Relaxed point defects in GaS (P63/mmc)

Each is one defect in a periodic cell, named by the atoms that it adds and removes. Nearby atoms may have rearranged, and its site needn't be the most stable one. Unless it was free, the lattice is the bulk crystal's, which may come from another functional.

One interstitial Co atom (CoGa28S28, charge +3), relaxed in r2SCAN+rVV10:
57
Lattice="7.162 6.2024 0 -1.7905 9.3037 0 0 0 15.5072" pbc="T T T"
S 1.788 5.155 1.426
S 3.537 8.262 1.415
S 5.386 11.336 1.396
S 1.819 11.394 1.396
S 0 1.888 1.452
S 5.528 5.258 1.458
S -0.146 8.353 1.472
Ga 1.825 3.081 2.491
Ga -0.023 6.174 2.487
Ga 3.572 6.215 2.49
Ga 5.339 9.262 2.473
Ga 1.772 9.352 2.492
Ga 3.628 12.384 2.485
Ga 7.156 6.203 2.865
Ga -0.006 6.241 4.943
Ga 5.402 9.281 4.934
Ga 3.584 12.434 4.946
Ga 1.766 3.072 4.951
Ga 3.615 6.181 4.953
Ga 1.757 9.298 4.953
Ga 7.16 6.204 5.263
S 1.79 5.167 5.943
S 3.588 8.273 5.95
S 1.8 11.374 5.979
S 5.377 11.364 5.955
S 0 2.129 6.123
S 5.327 5.131 6.128
S 0.054 8.24 6.123
S 5.32 7.266 9.38
S 0.048 10.375 9.372
S 5.375 13.377 9.377
S -0.003 4.142 9.545
S 3.577 4.131 9.523
S 1.789 7.233 9.552
S 3.583 10.339 9.557
Ga -1.785 9.302 10.236
Ga 3.618 6.207 10.55
Ga 1.759 9.325 10.548
Ga 1.791 3.072 10.553
Ga -0.026 6.224 10.564
Ga 5.379 9.267 10.557
Ga 3.61 12.432 10.551
Ga -1.78 9.303 12.633
Ga 1.748 3.124 13.015
Ga 0.034 6.246 13.027
Ga 3.606 6.155 13.012
Ga 1.805 9.29 13.012
Ga 5.399 9.331 13.014
Ga 3.549 12.426 13.009
S 5.525 7.151 14.031
S -0.152 10.249 14.04
S 5.371 13.62 14.048
S 3.556 4.113 14.106
S -0.01 4.171 14.104
S 1.838 7.242 14.084
S 3.588 10.351 14.074
Co -1.786 9.305 15.503

One interstitial Co atom (CoGa28S28, charge +1, atomic moments summing to 2 μB), relaxed in r2SCAN+rVV10:
57
Lattice="7.162 6.2024 0 -1.7905 9.3037 0 0 0 15.5072" pbc="T T T"
S -0.002 1.987 1.517
S 1.784 5.162 1.497
S 5.431 5.204 1.525
S -0.064 8.303 1.525
S 3.557 8.263 1.484
S 5.374 11.349 1.484
S 1.801 11.381 1.484
Ga 1.797 3.09 2.566
Ga -0.02 6.185 2.568
Ga 3.564 6.21 2.57
Ga 1.781 9.325 2.567
Ga 5.342 9.28 2.561
Ga 3.598 12.391 2.566
Ga 7.154 6.199 2.769
Ga 1.773 3.092 5.013
Ga -0.009 6.216 5.013
Ga 3.585 6.196 5.017
Ga 1.776 9.3 5.014
Ga 5.373 9.296 5.009
Ga 3.576 12.414 5.013
Ga 7.155 6.203 5.181
S -0.005 2.101 6.14
S 5.343 5.149 6.142
S 1.786 5.168 6.064
S 0.026 8.255 6.14
S 3.58 8.272 6.07
S 1.789 11.373 6.069
S 5.37 11.368 6.067
S 0.006 4.138 9.434
S 3.585 4.134 9.433
S 1.795 7.235 9.432
S 5.349 7.252 9.359
S 3.589 10.339 9.437
S 0.032 10.357 9.358
S 5.38 13.405 9.36
Ga -1.78 9.303 10.317
Ga 1.798 3.091 10.488
Ga 0.002 6.21 10.492
Ga 3.6 6.208 10.487
Ga 1.791 9.311 10.485
Ga 5.384 9.29 10.487
Ga 3.602 12.415 10.488
Ga -1.778 9.308 12.731
Ga 1.778 3.115 12.935
Ga 0.033 6.227 12.94
Ga 3.595 6.181 12.934
Ga 1.812 9.295 12.931
Ga 5.396 9.322 12.932
Ga 3.577 12.415 12.935
S 3.575 4.125 14.017
S 0.002 4.157 14.017
S 1.819 7.243 14.018
S 5.44 7.203 13.975
S -0.055 10.302 13.975
S 3.592 10.343 14.004
S 5.377 13.519 13.983
Co -1.79 9.302 15.502

One interstitial Co atom (CoGa28S28, atomic moments summing to 1 μB), relaxed in r2SCAN+rVV10:
57
Lattice="7.162 6.2024 0 -1.7905 9.3037 0 0 0 15.5072" pbc="T T T"
S 1.777 11.374 1.416
S -0.027 2.073 1.589
S 1.772 5.165 1.58
S 5.368 5.177 1.579
S -0.009 8.266 1.585
S 3.565 8.258 1.583
S 5.358 11.373 1.579
Ga 1.787 3.081 2.606
Ga 1.778 9.331 2.605
Ga 3.543 12.401 2.603
Ga -0.018 6.198 2.656
Ga 3.563 6.182 2.659
Ga 7.157 6.207 2.66
Ga 5.332 9.311 2.66
Co 1.78 11.374 3.873
Ga 1.788 3.082 5.14
Ga -0.017 6.198 5.088
Ga 3.564 6.181 5.089
Ga 7.157 6.206 5.088
Ga 1.778 9.331 5.141
Ga 5.333 9.314 5.087
Ga 3.543 12.4 5.144
S -0.027 2.073 6.156
S 1.772 5.165 6.166
S 5.369 5.176 6.169
S -0.007 8.265 6.161
S 3.565 8.258 6.161
S 5.359 11.375 6.168
S 1.777 11.373 6.331
S 0.005 4.133 9.337
S 3.586 4.134 9.342
S 1.794 7.237 9.336
S 5.376 7.232 9.333
S 0.003 10.334 9.34
S 3.589 10.335 9.338
S 5.377 13.436 9.335
Ga 1.799 3.099 10.41
Ga 0.01 6.201 10.409
Ga 3.589 6.205 10.409
Ga -1.785 9.3 10.41
Ga 1.801 9.305 10.409
Ga 5.383 9.297 10.408
Ga 3.594 12.403 10.41
Ga 1.799 3.099 12.844
Ga 0.011 6.201 12.846
Ga 3.589 6.206 12.845
Ga -1.785 9.3 12.846
Ga 1.802 9.306 12.845
Ga 5.383 9.297 12.845
Ga 3.594 12.403 12.845
S 0.005 4.132 13.917
S 3.586 4.135 13.912
S 1.794 7.237 13.918
S 5.375 7.233 13.921
S 0.003 10.334 13.915
S 3.589 10.335 13.916
S 5.378 13.436 13.919

One interstitial Co atom (CoGa28S28, charge +2, atomic moments summing to 2.8 μB), relaxed in r2SCAN+rVV10:
57
Lattice="7.162 6.2024 0 -1.7905 9.3037 0 0 0 15.5072" pbc="T T T"
S 0.007 1.97 1.547
S 1.789 5.165 1.478
S 3.549 8.268 1.463
S 5.378 11.341 1.462
S 1.81 11.389 1.464
S 5.45 5.22 1.554
S -0.082 8.313 1.551
Ga 1.83 3.107 2.572
Ga -0.021 6.157 2.569
Ga 3.545 6.232 2.574
Ga 1.793 9.345 2.567
Ga 5.323 9.282 2.562
Ga 3.611 12.373 2.567
Ga 7.156 6.201 2.85
Ga 1.777 3.092 5.02
Ga -0.006 6.213 5.017
Ga 3.586 6.198 5.023
Ga 1.777 9.3 5.018
Ga 5.373 9.294 5.014
Ga 3.58 12.413 5.018
Ga 7.158 6.203 5.26
S 1.789 5.167 6.06
S 3.582 8.273 6.066
S 1.792 11.371 6.064
S 5.372 11.367 6.063
S -0.003 2.112 6.155
S 5.334 5.143 6.156
S 0.038 8.247 6.153
S 5.336 7.26 9.348
S 0.042 10.363 9.345
S 5.379 13.393 9.345
S 0.003 4.138 9.438
S 3.583 4.135 9.439
S 1.794 7.234 9.437
S 3.587 10.339 9.44
Ga -1.783 9.303 10.238
Ga 1.794 3.093 10.484
Ga 0.003 6.211 10.487
Ga 3.598 6.207 10.484
Ga 1.79 9.31 10.479
Ga 5.381 9.293 10.484
Ga 3.599 12.414 10.48
Ga -1.781 9.306 12.648
Ga 1.766 3.133 12.934
Ga 0.051 6.225 12.939
Ga 3.582 6.16 12.935
Ga 1.829 9.276 12.927
Ga 5.397 9.348 12.932
Ga 3.546 12.399 12.928
S 5.457 7.193 13.95
S -0.077 10.286 13.946
S 3.567 4.116 14.037
S -0.002 4.165 14.038
S 1.826 7.239 14.037
S 3.586 10.34 14.021
S 5.368 13.537 13.953
Co -1.789 9.303 15.504
